Relaxed point defects in Mg4CdSe5 (P3m1)

Each is one defect in a periodic cell, named by the atoms that it adds and removes. Nearby atoms may have rearranged, and its site needn't be the most stable one. Unless it was free, the lattice is the bulk crystal's, which may come from another functional.

Cu in place of one Mg atom (Cd8CuMg31Se40, charge -1), relaxed in r2SCAN+rVV10:
80
Lattice="8.4631 0 0 4.2316 7.3293 0 0 0 34.205" pbc="T T T"
Se 4.254 2.462 0.771
Se 8.488 2.465 0.784
Se 6.373 6.126 0.784
Se 10.602 6.128 0.784
Mg 4.222 2.433 3.315
Mg 8.454 2.434 3.325
Mg 6.339 6.097 3.325
Mg 10.569 6.097 3.325
Se 6.331 3.648 4.176
Se 10.566 3.649 4.177
Se 8.448 7.317 4.177
Se 12.68 7.315 4.177
Mg 0.015 0.013 6.73
Mg 4.246 0.014 6.731
Mg 2.131 3.678 6.731
Mg 6.361 3.677 6.729
Se 4.251 2.461 7.565
Se 8.482 2.461 7.564
Se 6.367 6.125 7.564
Se 10.598 6.126 7.564
Mg 4.223 2.436 10.132
Mg 8.454 2.435 10.131
Mg 6.338 6.1 10.132
Mg 10.571 6.1 10.132
Se 6.334 3.653 10.941
Se 10.565 3.652 10.94
Se 8.45 7.317 10.94
Se 12.681 7.317 10.943
Mg 0.012 0.011 13.525
Mg 4.243 0.011 13.521
Mg 2.128 3.675 13.521
Mg 6.359 3.675 13.522
Se 4.248 2.458 14.315
Se 8.48 2.459 14.314
Se 6.365 6.123 14.314
Se 10.594 6.122 14.314
Mg 4.222 2.435 16.912
Mg 8.454 2.436 16.911
Mg 6.339 6.098 16.911
Mg 10.567 6.098 16.912
Se 6.333 3.651 17.679
Se 10.564 3.651 17.68
Se 8.448 7.317 17.681
Se 12.68 7.316 17.67
Mg 0.009 0.008 20.277
Mg 4.24 0.01 20.293
Mg 2.126 3.672 20.292
Mg 6.357 3.673 20.292
Se 4.247 2.457 21.04
Se 8.478 2.451 21.029
Se 6.359 6.122 21.029
Se 10.595 6.122 21.025
Cd 8.431 2.345 23.74
Cd 6.254 6.11 23.741
Cd 10.6 6.111 23.737
Cd 4.203 2.417 23.754
Se 6.345 3.655 24.639
Se 10.547 3.655 24.635
Se 8.441 7.298 24.634
Se 12.672 7.309 24.781
Cu 0.031 0.023 27.215
Mg 6.399 3.693 27.249
Mg 10.567 3.694 27.246
Mg 8.479 7.307 27.246
Se 8.491 2.36 27.919
Se 6.29 6.173 27.919
Se 10.671 6.166 27.921
Se 4.256 2.461 27.975
Cd 8.436 2.394 30.517
Cd 6.303 6.077 30.515
Cd 10.569 6.088 30.512
Cd 4.199 2.406 30.604
Se 6.347 3.649 31.586
Se 10.554 3.661 31.584
Se 4.223 7.312 31.603
Se 8.453 7.289 31.583
Mg 0.02 0.016 34.127
Mg 4.252 0.012 34.115
Mg 2.133 3.684 34.116
Mg 6.369 3.681 34.118

Cu in place of one Mg atom (Cd8CuMg31Se40, charge +1, atomic moments summing to 1.5 μB), relaxed in r2SCAN+rVV10:
80
Lattice="8.4631 0 0 4.2316 7.3293 0 0 0 34.205" pbc="T T T"
Mg 0.01 0.012 0.046
Mg 6.355 3.674 0.004
Se 4.234 2.45 0.727
Se 8.475 2.464 0.769
Se 6.364 6.117 0.768
Se 10.585 6.119 0.754
Mg 4.217 2.432 3.338
Mg 8.454 2.437 3.368
Mg 6.34 6.098 3.368
Mg 10.565 6.097 3.358
Se 6.325 3.647 4.13
Se 10.568 3.651 4.134
Se 8.449 7.32 4.134
Se 12.677 7.314 4.131
Mg 0.01 0.01 6.723
Mg 4.244 0.013 6.725
Mg 2.129 3.676 6.725
Mg 6.356 3.674 6.723
Se 4.248 2.459 7.516
Se 8.479 2.459 7.51
Se 6.364 6.123 7.511
Se 10.595 6.123 7.514
Mg 4.225 2.437 10.093
Mg 8.456 2.437 10.091
Mg 6.34 6.101 10.091
Mg 10.573 6.102 10.094
Se 6.335 3.654 10.903
Se 10.567 3.653 10.903
Se 8.451 7.319 10.903
Se 12.683 7.319 10.903
Mg 0.015 0.014 13.472
Mg 4.246 0.015 13.472
Mg 2.131 3.677 13.472
Mg 6.359 3.677 13.472
Se 4.251 2.46 14.308
Se 8.482 2.462 14.295
Se 6.368 6.125 14.296
Se 10.598 6.125 14.296
Mg 4.224 2.434 16.869
Mg 8.456 2.439 16.851
Mg 6.343 6.097 16.851
Mg 10.571 6.099 16.852
Se 6.339 3.654 17.705
Se 10.563 3.655 17.705
Se 8.452 7.311 17.706
Se 12.684 7.318 17.685
Mg 0.036 0.027 20.229
Mg 4.261 0.023 20.258
Mg 2.146 3.688 20.257
Mg 6.38 3.688 20.258
Se 4.267 2.47 21.065
Se 8.5 2.459 21.094
Se 6.372 6.141 21.095
Se 10.628 6.143 21.089
Cd 4.187 2.394 23.681
Cd 8.417 2.398 23.718
Cd 6.294 6.058 23.718
Cd 10.554 6.069 23.706
Se 6.313 3.628 24.692
Se 10.562 3.641 24.692
Se 8.446 7.296 24.689
Se 12.686 7.317 24.85
Cu 0.058 0.041 27.243
Mg 4.259 0.046 27.247
Mg 6.357 3.671 27.247
Mg 2.158 3.681 27.252
Se 8.476 2.372 27.941
Se 6.284 6.158 27.944
Se 10.72 6.197 27.955
Se 4.255 2.467 28.051
Cd 8.405 2.376 30.598
Cd 6.266 6.062 30.6
Cd 10.59 6.096 30.613
Cd 4.185 2.398 30.696
Se 6.335 3.643 31.6
Se 10.523 3.657 31.565
Se 8.436 7.263 31.56
Se 12.684 7.314 31.643
Mg 10.573 3.678 34.188
Mg 8.466 7.326 34.186

Cu in place of one Mg atom (Cd8CuMg31Se40, atomic moments summing to 0.8 μB), relaxed in r2SCAN+rVV10:
80
Lattice="8.4631 0 0 4.2316 7.3293 0 0 0 34.205" pbc="T T T"
Se 4.247 2.457 0.75
Se 8.482 2.464 0.777
Se 6.37 6.122 0.777
Se 10.594 6.123 0.764
Mg 4.223 2.434 3.325
Mg 8.456 2.437 3.346
Mg 6.342 6.099 3.346
Mg 10.569 6.098 3.336
Se 6.331 3.649 4.154
Se 10.57 3.651 4.154
Se 8.452 7.319 4.155
Se 12.68 7.315 4.153
Mg 0.014 0.012 6.726
Mg 4.247 0.014 6.728
Mg 2.132 3.678 6.727
Mg 6.361 3.677 6.727
Se 4.251 2.461 7.542
Se 8.483 2.46 7.539
Se 6.367 6.125 7.539
Se 10.598 6.125 7.541
Mg 4.224 2.436 10.114
Mg 8.455 2.436 10.113
Mg 6.339 6.101 10.113
Mg 10.572 6.101 10.114
Se 6.335 3.653 10.924
Se 10.566 3.653 10.923
Se 8.45 7.318 10.923
Se 12.682 7.318 10.925
Mg 0.013 0.012 13.499
Mg 4.244 0.013 13.496
Mg 2.129 3.676 13.496
Mg 6.359 3.676 13.497
Se 4.248 2.459 14.314
Se 8.481 2.46 14.309
Se 6.366 6.124 14.309
Se 10.596 6.124 14.307
Mg 4.221 2.433 16.888
Mg 8.453 2.437 16.882
Mg 6.34 6.096 16.882
Mg 10.568 6.097 16.879
Se 6.332 3.65 17.694
Se 10.563 3.653 17.696
Se 8.45 7.313 17.697
Se 12.68 7.316 17.68
Mg 0.022 0.015 20.247
Mg 4.252 0.011 20.27
Mg 2.133 3.68 20.27
Mg 6.361 3.675 20.268
Se 4.25 2.458 21.054
Se 8.486 2.456 21.052
Se 6.367 6.126 21.052
Se 10.614 6.132 21.066
Cd 4.196 2.406 23.707
Cd 8.431 2.382 23.701
Cd 6.288 6.083 23.701
Cd 10.593 6.095 23.717
Se 6.333 3.644 24.645
Se 10.562 3.658 24.666
Se 8.46 7.297 24.662
Se 0.027 0.006 24.79
Cu 0.043 0.029 27.211
Mg 4.252 0.022 27.232
Mg 2.132 3.684 27.237
Mg 6.349 3.664 27.212
Se 8.451 2.371 27.932
Se 6.273 6.137 27.931
Se 4.24 2.457 28.017
Se 10.708 6.19 27.993
Cd 8.413 2.387 30.572
Cd 6.277 6.069 30.573
Cd 10.572 6.09 30.624
Cd 4.197 2.407 30.664
Se 6.339 3.649 31.596
Se 10.534 3.646 31.58
Se 8.43 7.282 31.577
Se 12.685 7.317 31.63
Mg 0.017 0.014 34.193
Mg 4.241 0.006 34.153
Mg 2.123 3.677 34.155
Mg 6.364 3.679 34.165

P in place of one Se atom (Cd8Mg32PSe39, charge +1), relaxed in r2SCAN+rVV10:
80
Lattice="8.4631 0 0 4.2316 7.3293 0 0 0 34.205" pbc="T T T"
Mg 10.548 3.655 0.084
Mg 8.433 7.319 0.091
Mg 6.299 3.644 0.16
Se 8.442 2.389 0.748
Se 4.184 2.426 0.843
Se 6.281 6.129 0.751
Se 10.574 6.113 0.775
Mg 4.199 2.422 3.429
Mg 8.446 2.408 3.355
Mg 6.307 6.108 3.357
Mg 10.57 6.099 3.378
Se 6.333 3.653 4.114
Se 10.535 3.652 4.144
Se 8.434 7.291 4.141
Se 12.669 7.313 4.162
Mg 0.034 0.025 6.741
Mg 4.257 0.012 6.728
Mg 2.135 3.689 6.731
Mg 6.384 3.691 6.705
Se 4.272 2.472 7.481
Se 8.493 2.473 7.52
Se 6.382 6.128 7.518
Se 10.618 6.137 7.507
Mg 4.288 2.472 10.059
Mg 8.505 2.468 10.094
Mg 6.394 6.126 10.092
Mg 10.635 6.137 10.08
Se 0.05 0.023 10.907
Se 4.281 0.028 10.866
Se 2.169 3.686 10.865
Se 6.388 3.683 10.91
Mg 4.37 0.086 13.421
Mg 2.256 3.748 13.421
Mg 0.148 0.089 13.473
Mg 6.475 3.743 13.475
Se 4.358 2.521 14.286
Se 8.621 2.549 14.273
Se 6.513 6.2 14.274
Se 10.72 6.194 14.259
Mg 4.39 2.533 16.837
Mg 8.678 2.592 16.827
Mg 6.585 6.213 16.827
Mg 10.781 6.222 16.8
Se 0.215 0.119 17.562
Se 6.514 3.754 17.599
Se 4.467 0.097 17.75
Se 2.321 3.816 17.752
Mg 0.45 0.261 20.065
Mg 6.608 3.818 20.127
Mg 4.55 0.217 20.304
Mg 2.452 3.844 20.308
Se 8.746 2.678 20.947
Se 6.694 6.242 20.947
Se 4.528 2.624 21.151
Se 11.071 6.403 21.168
P 11.905 6.874 23.31
Cd 8.047 2.073 23.447
Cd 5.813 5.926 23.438
Cd 4.059 2.318 23.76
Cd 9.954 5.728 24.434
Se 6.197 3.585 24.619
Se 10.201 3.16 24.744
Se 7.852 7.228 24.748
Mg 6.198 3.588 27.181
Mg 10.414 3.474 27.279
Mg 8.22 7.279 27.282
Se 10.413 6.01 27.887
Se 4.116 2.377 28.024
Se 8.271 2.407 28.121
Se 6.215 5.971 28.128
Mg 12.544 7.248 28.551
Cd 10.273 5.928 30.618
Cd 4.096 2.352 30.653
Cd 8.294 2.517 30.782
Cd 6.326 5.908 30.788
Se 12.535 7.238 31.36
Se 10.494 3.584 31.688
Se 8.347 7.288 31.696
Se 6.156 3.545 31.785
Mg 12.639 7.305 34.087

P in place of one Se atom (Cd18Mg72PSe89, charge -1), relaxed in r2SCAN+rVV10:
180
Lattice="12.6947 0 0 6.3473 10.9939 0 0 0 34.205" pbc="T T T"
Se 4.238 2.45 0.776
Se 8.469 2.45 0.775
Se 12.701 2.45 0.777
Se 6.354 6.114 0.775
Se 10.585 6.114 0.775
Se 14.816 6.115 0.774
Se 8.47 9.779 0.777
Se 12.701 9.777 0.774
Se 16.932 9.778 0.776
Mg 4.226 2.438 3.336
Mg 8.458 2.438 3.336
Mg 12.689 2.438 3.337
Mg 6.342 6.103 3.336
Mg 10.574 6.103 3.335
Mg 14.804 6.102 3.335
Mg 8.457 9.767 3.337
Mg 12.689 9.768 3.335
Mg 16.92 9.767 3.336
Se 6.342 3.659 4.155
Se 10.573 3.66 4.155
Se 14.804 3.659 4.156
Se 8.457 7.323 4.155
Se 12.689 7.325 4.155
Se 16.919 7.323 4.155
Se 10.573 10.989 4.155
Se 14.804 10.989 4.155
Se 19.035 10.988 4.156
Mg 0.005 0.005 6.722
Mg 4.237 0.004 6.722
Mg 8.468 0.004 6.722
Mg 2.121 3.67 6.722
Mg 6.352 3.669 6.721
Mg 10.584 3.67 6.722
Mg 4.236 7.334 6.722
Mg 8.468 7.334 6.722
Mg 12.699 7.334 6.721
Se 4.237 2.448 7.532
Se 8.468 2.448 7.532
Se 12.7 2.448 7.533
Se 6.352 6.113 7.532
Se 10.584 6.113 7.533
Se 14.815 6.113 7.533
Se 8.469 9.778 7.533
Se 12.7 9.777 7.533
Se 16.932 9.778 7.532
Mg 4.225 2.438 10.106
Mg 8.457 2.438 10.106
Mg 12.688 2.437 10.107
Mg 6.341 6.102 10.106
Mg 10.572 6.102 10.107
Mg 14.804 6.102 10.106
Mg 8.456 9.767 10.107
Mg 12.688 9.767 10.107
Mg 16.921 9.768 10.106
Se 6.34 3.659 10.907
Se 10.572 3.658 10.909
Se 14.803 3.659 10.909
Se 8.456 7.324 10.909
Se 12.688 7.323 10.906
Se 16.919 7.324 10.908
Se 10.572 10.988 10.909
Se 14.804 10.988 10.908
Se 19.035 10.988 10.911
Mg 0.002 0.002 13.494
Mg 4.233 0.001 13.49
Mg 8.467 0.001 13.489
Mg 2.116 3.667 13.49
Mg 6.35 3.668 13.488
Mg 10.583 3.666 13.49
Mg 4.233 7.334 13.489
Mg 8.466 7.334 13.49
Mg 12.697 7.332 13.486
Se 4.235 2.446 14.276
Se 8.466 2.445 14.278
Se 12.697 2.446 14.287
Se 6.35 6.111 14.278
Se 10.583 6.111 14.278
Se 14.812 6.112 14.279
Se 8.466 9.775 14.288
Se 12.698 9.774 14.278
Se 16.928 9.775 14.287
Mg 4.223 2.435 16.86
Mg 8.451 2.434 16.862
Mg 12.683 2.431 16.877
Mg 6.336 6.098 16.862
Mg 10.568 6.099 16.862
Mg 14.8 6.099 16.864
Mg 8.45 9.764 16.877
Mg 12.685 9.764 16.863
Mg 16.915 9.763 16.875
Se 10.562 3.658 17.646
Se 14.804 3.657 17.644
Se 8.451 7.313 17.646
Se 10.572 10.988 17.643
Se 14.795 10.987 17.65
Se 6.336 3.655 17.652
Se 12.683 7.32 17.65
Se 16.915 7.314 17.65
Se 19.027 10.982 17.654
Mg 4.225 -0.001 20.235
Mg 6.348 3.667 20.244
Mg 10.584 3.661 20.239
Mg 14.805 3.66 20.236
Mg 8.462 7.337 20.238
Mg 12.694 7.33 20.241
Mg 16.925 7.34 20.244
Mg 14.818 10.989 20.244
Mg 19.036 10.991 20.259
Se 4.233 2.445 21.012
Se 8.463 2.444 21.014
Se 12.695 2.455 20.991
Se 6.347 6.109 21.013
Se 10.579 6.108 20.997
Se 14.809 6.106 20.999
Se 8.474 9.768 20.989
Se 12.693 9.774 20.998
Se 16.913 9.766 21.003
Cd 12.657 2.22 23.686
Cd 4.181 2.406 23.689
Cd 8.453 2.405 23.689
Cd 6.316 6.108 23.689
Cd 10.534 6.071 23.666
Cd 14.777 6.066 23.666
Cd 8.263 9.837 23.686
Cd 12.652 9.751 23.666
Cd 17.038 9.828 23.718
Se 6.321 3.644 24.613
Se 10.582 3.636 24.6
Se 14.751 3.631 24.604
Se 8.448 7.334 24.6
Se 12.662 7.303 24.619
Se 16.878 7.318 24.609
Se 10.53 10.949 24.605
Se 14.783 10.949 24.61
P 19.005 10.961 24.651
Mg 0.002 0.002 27.099
Mg 4.227 -0.001 27.158
Mg 6.351 3.669 27.172
Mg 10.589 3.662 27.156
Mg 14.806 3.663 27.157
Mg 8.465 7.343 27.155
Mg 12.696 7.332 27.181
Mg 16.926 7.339 27.164
Mg 14.817 10.992 27.164
Se 4.234 2.447 27.972
Se 8.468 2.447 27.974
Se 12.698 2.451 27.984
Se 6.351 6.114 27.973
Se 10.578 6.109 27.972
Se 14.813 6.108 27.977
Se 8.471 9.775 27.984
Se 12.695 9.778 27.978
Se 16.924 9.773 27.987
Cd 4.207 2.423 30.611
Cd 8.443 2.424 30.614
Cd 12.672 2.42 30.606
Cd 6.326 6.091 30.613
Cd 10.553 6.086 30.608
Cd 14.789 6.085 30.613
Cd 8.438 9.754 30.607
Cd 12.67 9.755 30.614
Cd 16.906 9.754 30.61
Se 6.329 3.65 31.603
Se 10.562 3.65 31.608
Se 14.793 3.648 31.608
Se 8.447 7.314 31.608
Se 12.675 7.312 31.601
Se 16.908 7.313 31.607
Se 10.56 10.98 31.608
Se 14.791 10.979 31.608
Se 19.024 10.979 31.613
Mg 0.006 0.006 34.163
Mg 4.237 0.006 34.161
Mg 8.469 0.006 34.161
Mg 2.122 3.67 34.161
Mg 6.353 3.671 34.16
Mg 10.585 3.671 34.161
Mg 4.237 7.335 34.161
Mg 8.469 7.336 34.161
Mg 12.7 7.335 34.158

P in place of one Se atom (Cd18Mg72PSe89, atomic moments summing to 0.6 μB), relaxed in r2SCAN+rVV10:
180
Lattice="12.6947 0 0 6.3473 10.9939 0 0 0 34.205" pbc="T T T"
Se 4.232 2.444 0.783
Se 8.46 2.444 0.782
Se 12.694 2.445 0.782
Se 6.345 6.107 0.782
Se 10.581 6.111 0.781
Se 14.808 6.111 0.78
Se 8.463 9.774 0.781
Se 12.694 9.771 0.78
Se 16.924 9.773 0.781
Mg 4.222 2.436 3.353
Mg 8.453 2.436 3.352
Mg 12.685 2.436 3.352
Mg 6.338 6.1 3.352
Mg 10.57 6.101 3.351
Mg 14.8 6.101 3.35
Mg 8.454 9.765 3.352
Mg 12.685 9.765 3.351
Mg 16.916 9.765 3.351
Se 6.338 3.658 4.159
Se 10.569 3.658 4.158
Se 14.801 3.658 4.158
Se 8.454 7.322 4.158
Se 12.686 7.323 4.159
Se 16.916 7.322 4.158
Se 10.57 10.987 4.158
Se 14.8 10.987 4.158
Se 19.032 10.986 4.158
Mg 0 0.002 6.727
Mg 4.232 0.001 6.727
Mg 8.463 0.001 6.728
Mg 2.116 3.667 6.727
Mg 6.348 3.666 6.728
Mg 10.579 3.666 6.727
Mg 4.231 7.331 6.728
Mg 8.463 7.331 6.727
Mg 12.694 7.331 6.728
Se 4.232 2.444 7.534
Se 8.463 2.444 7.535
Se 12.695 2.445 7.535
Se 6.347 6.109 7.535
Se 10.579 6.109 7.536
Se 14.81 6.109 7.536
Se 8.463 9.774 7.535
Se 12.695 9.773 7.536
Se 16.927 9.774 7.535
Mg 4.22 2.435 10.103
Mg 8.451 2.435 10.104
Mg 12.683 2.434 10.104
Mg 6.336 6.099 10.104
Mg 10.567 6.099 10.105
Mg 14.799 6.099 10.104
Mg 8.451 9.764 10.104
Mg 12.683 9.764 10.104
Mg 16.915 9.764 10.104
Se 6.336 3.656 10.911
Se 10.567 3.656 10.911
Se 14.799 3.655 10.91
Se 8.451 7.32 10.911
Se 12.683 7.32 10.91
Se 16.915 7.32 10.91
Se 10.567 10.986 10.91
Se 14.799 10.985 10.91
Se 19.031 10.985 10.912
Mg 6.342 3.661 13.48
Mg 10.573 3.662 13.48
Mg 14.805 3.662 13.479
Mg 8.458 7.326 13.48
Mg 12.689 7.326 13.479
Mg 16.92 7.325 13.479
Mg 10.573 10.991 13.479
Mg 14.804 10.991 13.479
Mg 19.037 10.991 13.482
Se 4.225 2.44 14.283
Se 8.457 2.44 14.282
Se 12.689 2.441 14.281
Se 6.341 6.104 14.282
Se 10.574 6.105 14.283
Se 14.803 6.105 14.282
Se 8.459 9.768 14.281
Se 12.689 9.768 14.283
Se 16.919 9.768 14.28
Mg 6.325 6.088 16.85
Mg 16.902 9.754 16.849
Mg 4.207 2.424 16.853
Mg 8.44 2.427 16.85
Mg 12.672 2.43 16.851
Mg 10.557 6.091 16.852
Mg 14.786 6.088 16.851
Mg 8.443 9.753 16.851
Mg 12.669 9.755 16.851
Se 19.019 10.977 17.64
Se 6.323 3.645 17.657
Se 10.554 3.648 17.654
Se 14.788 3.647 17.663
Se 8.439 7.309 17.654
Se 12.673 7.312 17.66
Se 16.903 7.31 17.654
Se 10.555 10.976 17.664
Se 14.785 10.977 17.656
Mg 12.692 0.002 20.208
Mg 14.784 3.649 20.238
Mg 6.326 3.651 20.229
Mg 10.564 3.65 20.227
Mg 8.442 7.32 20.226
Mg 12.681 7.32 20.233
Mg 16.913 7.31 20.223
Mg 10.553 10.978 20.239
Mg 14.789 10.99 20.226
Se 4.21 2.43 21.023
Se 8.443 2.434 21.025
Se 12.67 2.435 21.028
Se 6.329 6.092 21.027
Se 10.562 6.098 21.004
Se 14.796 6.097 21.026
Se 8.44 9.754 21.026
Se 12.678 9.765 21.029
Se 16.916 9.764 20.988
Cd 16.983 9.775 23.622
Cd 12.541 2.256 23.694
Cd 4.14 2.382 23.676
Cd 8.409 2.413 23.679
Cd 6.301 6.049 23.681
Cd 10.546 6.077 23.651
Cd 14.758 6.053 23.675
Cd 8.218 9.702 23.686
Cd 12.629 9.741 23.678
Se 6.265 3.599 24.641
Se 14.698 3.592 24.617
Se 10.518 3.654 24.641
Se 8.427 7.263 24.642
Se 12.664 7.305 24.646
Se 16.892 7.33 24.627
Se 10.454 10.916 24.613
Se 14.817 10.943 24.622
P 19.007 10.971 24.72
Mg 0.001 0.003 27.232
Mg 6.329 3.654 27.214
Mg 10.567 3.658 27.21
Mg 14.787 3.651 27.196
Mg 8.448 7.324 27.211
Mg 12.682 7.322 27.22
Mg 16.918 7.33 27.212
Mg 10.552 10.982 27.196
Mg 14.808 10.987 27.209
Se 4.21 2.431 27.984
Se 8.448 2.434 27.991
Se 12.68 2.452 28.021
Se 6.332 6.098 27.992
Se 10.566 6.102 27.996
Se 14.804 6.098 27.982
Se 8.461 9.757 28.02
Se 12.681 9.774 27.978
Se 16.914 9.766 28.003
Cd 4.198 2.418 30.637
Cd 8.434 2.42 30.644
Cd 6.318 6.084 30.646
Cd 10.548 6.084 30.645
Cd 14.782 6.082 30.637
Cd 12.663 9.752 30.634
Cd 12.664 2.427 30.663
Cd 8.438 9.745 30.663
Cd 16.898 9.749 30.652
Se 6.317 3.641 31.61
Se 10.546 3.647 31.624
Se 14.79 3.647 31.62
Se 8.435 7.302 31.624
Se 12.67 7.311 31.605
Se 16.898 7.306 31.614
Se 10.558 10.976 31.619
Se 14.78 10.972 31.613
Se 19.016 10.974 31.622
Mg 4.232 0.002 34.188
Mg 8.461 0.001 34.184
Mg 12.693 0.001 34.19
Mg 2.116 3.667 34.189
Mg 6.345 3.665 34.182
Mg 10.576 3.667 34.191
Mg 8.462 7.329 34.191
Mg 12.694 7.331 34.178
Mg 16.925 7.33 34.185

Ag in place of one Mg atom (AgCd8Mg31Se40, charge -1), relaxed in r2SCAN+rVV10:
80
Lattice="8.4631 0 0 4.2316 7.3293 0 0 0 34.205" pbc="T T T"
Mg 0.025 0.027 0.023
Mg 4.258 0.029 0.037
Mg 2.144 3.694 0.029
Mg 6.371 3.693 0.024
Se 4.263 2.479 0.833
Se 8.493 2.475 0.819
Se 6.375 6.139 0.827
Se 10.612 6.14 0.833
Mg 8.463 2.447 3.394
Mg 4.233 2.454 3.413
Mg 6.339 6.108 3.407
Mg 10.586 6.11 3.413
Se 8.459 0.007 4.205
Se 6.349 3.662 4.204
Se 10.568 3.661 4.198
Se 8.455 7.327 4.168
Mg 4.243 0.014 6.752
Mg 8.481 0.036 6.8
Mg 6.379 3.675 6.798
Mg 10.58 3.674 6.793
Se 4.252 2.456 7.518
Se 6.372 6.132 7.541
Se 10.593 6.134 7.522
Se 8.485 2.467 7.608
Mg 4.225 2.43 10.111
Mg 6.35 6.106 10.135
Mg 10.567 6.105 10.116
Mg 8.458 2.437 10.252
Se 2.133 3.67 10.878
Se 6.306 3.666 10.879
Se 4.217 7.286 10.878
Se 8.458 7.323 10.908
Mg 4.251 0.013 13.524
Mg 2.145 3.682 13.492
Mg 6.346 3.672 13.495
Mg 4.239 7.327 13.494
Se 8.486 2.459 14.026
Se 6.366 6.12 14.25
Se 4.246 2.457 14.289
Se 10.597 6.118 14.284
Ag 8.338 2.336 16.663
Mg 4.183 2.472 16.898
Mg 10.577 6.042 16.893
Mg 6.314 6.073 16.857
Se 8.439 7.311 17.634
Se 10.523 3.626 17.654
Se 6.273 3.673 17.653
Se 4.212 7.223 17.657
Mg 0.01 0.001 20.161
Mg 4.235 0.001 20.18
Mg 2.119 3.667 20.157
Mg 6.359 3.668 20.158
Se 4.243 2.449 21.025
Se 8.473 2.445 21.03
Se 6.362 6.113 21.034
Se 10.588 6.115 21.029
Cd 4.18 2.394 23.636
Cd 8.405 2.388 23.635
Cd 6.297 6.058 23.643
Cd 10.524 6.058 23.64
Se 6.311 3.63 24.675
Se 10.542 3.628 24.666
Se 8.428 7.297 24.673
Se 12.659 7.292 24.675
Mg 0.008 0.012 27.215
Mg 4.239 0.013 27.213
Mg 2.123 3.676 27.206
Mg 6.355 3.678 27.215
Se 4.243 2.461 28.036
Se 8.476 2.46 28.036
Se 6.361 6.126 28.04
Se 10.591 6.123 28.035
Cd 4.201 2.421 30.669
Cd 8.436 2.423 30.671
Cd 6.322 6.089 30.675
Cd 10.547 6.086 30.668
Se 6.334 3.657 31.665
Se 10.567 3.658 31.669
Se 8.452 7.324 31.674
Se 12.68 7.322 31.664

Ag in place of one Mg atom (AgCd8Mg31Se40, charge +1), loosely relaxed in r2SCAN+rVV10:
80
Lattice="8.4631 0 0 4.2316 7.3293 0 0 0 34.205" pbc="T T T"
Mg 4.206 0.093 0.067
Mg 6.343 3.637 0.102
Mg 4.258 7.27 0.126
Se 8.477 2.411 0.78
Se 4.165 2.535 0.797
Se 6.403 6.087 0.814
Se 10.537 6.136 0.763
Mg 8.458 2.42 3.381
Mg 4.183 2.47 3.392
Mg 6.352 6.084 3.403
Mg 10.539 6.109 3.368
Se 4.206 0.02 4.149
Se 6.331 3.631 4.143
Se 4.211 7.295 4.129
Se 10.532 3.677 4.167
Mg 0.011 0.005 6.72
Mg 4.239 0.03 6.732
Mg 6.363 3.67 6.73
Mg 10.578 3.694 6.746
Se 8.48 2.449 7.513
Se 4.24 2.476 7.515
Se 6.367 6.121 7.504
Se 10.588 6.143 7.519
Mg 4.218 2.443 10.086
Mg 8.456 2.428 10.086
Mg 6.342 6.098 10.079
Mg 10.563 6.112 10.089
Se 6.335 3.651 10.884
Se 10.559 3.662 10.89
Se 4.221 7.31 10.891
Se 8.443 7.327 10.9
Mg 0.015 0 13.45
Mg 6.359 3.671 13.443
Mg 10.586 3.686 13.45
Mg 4.237 0.022 13.464
Se 8.48 2.45 14.264
Se 4.243 2.474 14.285
Se 6.365 6.112 14.282
Se 10.591 6.131 14.286
Mg 4.201 2.45 16.834
Mg 8.442 2.407 16.805
Mg 6.329 6.068 16.829
Mg 10.548 6.1 16.836
Se 8.42 7.327 17.646
Se 6.339 3.618 17.692
Se 10.524 3.647 17.674
Se 4.214 7.296 17.676
Mg 4.2 0.045 20.178
Mg 6.397 3.605 20.235
Mg 10.53 3.66 20.213
Mg 4.271 7.306 20.212
Se 4.211 2.491 21.016
Se 6.387 6.063 21.03
Se 10.56 6.142 20.955
Se 8.493 2.372 21.189
Cd 10.311 5.987 23.512
Cd 3.994 2.494 23.617
Cd 6.345 5.935 23.625
Cd 8.285 2.132 23.819
Se 4.114 0.06 24.628
Se 6.251 3.519 24.708
Se 10.353 3.672 24.761
Se 4.151 6.919 24.759
Mg 3.154 4.994 26.549
Mg 4.158 0.474 27.136
Ag 5.383 6.928 27.073
Mg 6.459 3.457 27.252
Se 4.035 2.945 27.957
Se 8.029 1.504 28.139
Se 7.282 5.689 28.197
Se 10.671 6.999 28.191
Cd 4.101 2.626 30.635
Cd 6.491 5.97 30.745
Cd 8.311 2.141 30.843
Cd 10.454 6.202 30.871
Se 10.35 3.69 31.515
Se 4.145 0.214 31.662
Se 6.31 3.555 31.702
Se 4.312 7.046 31.731
Mg 10.513 3.703 34.158
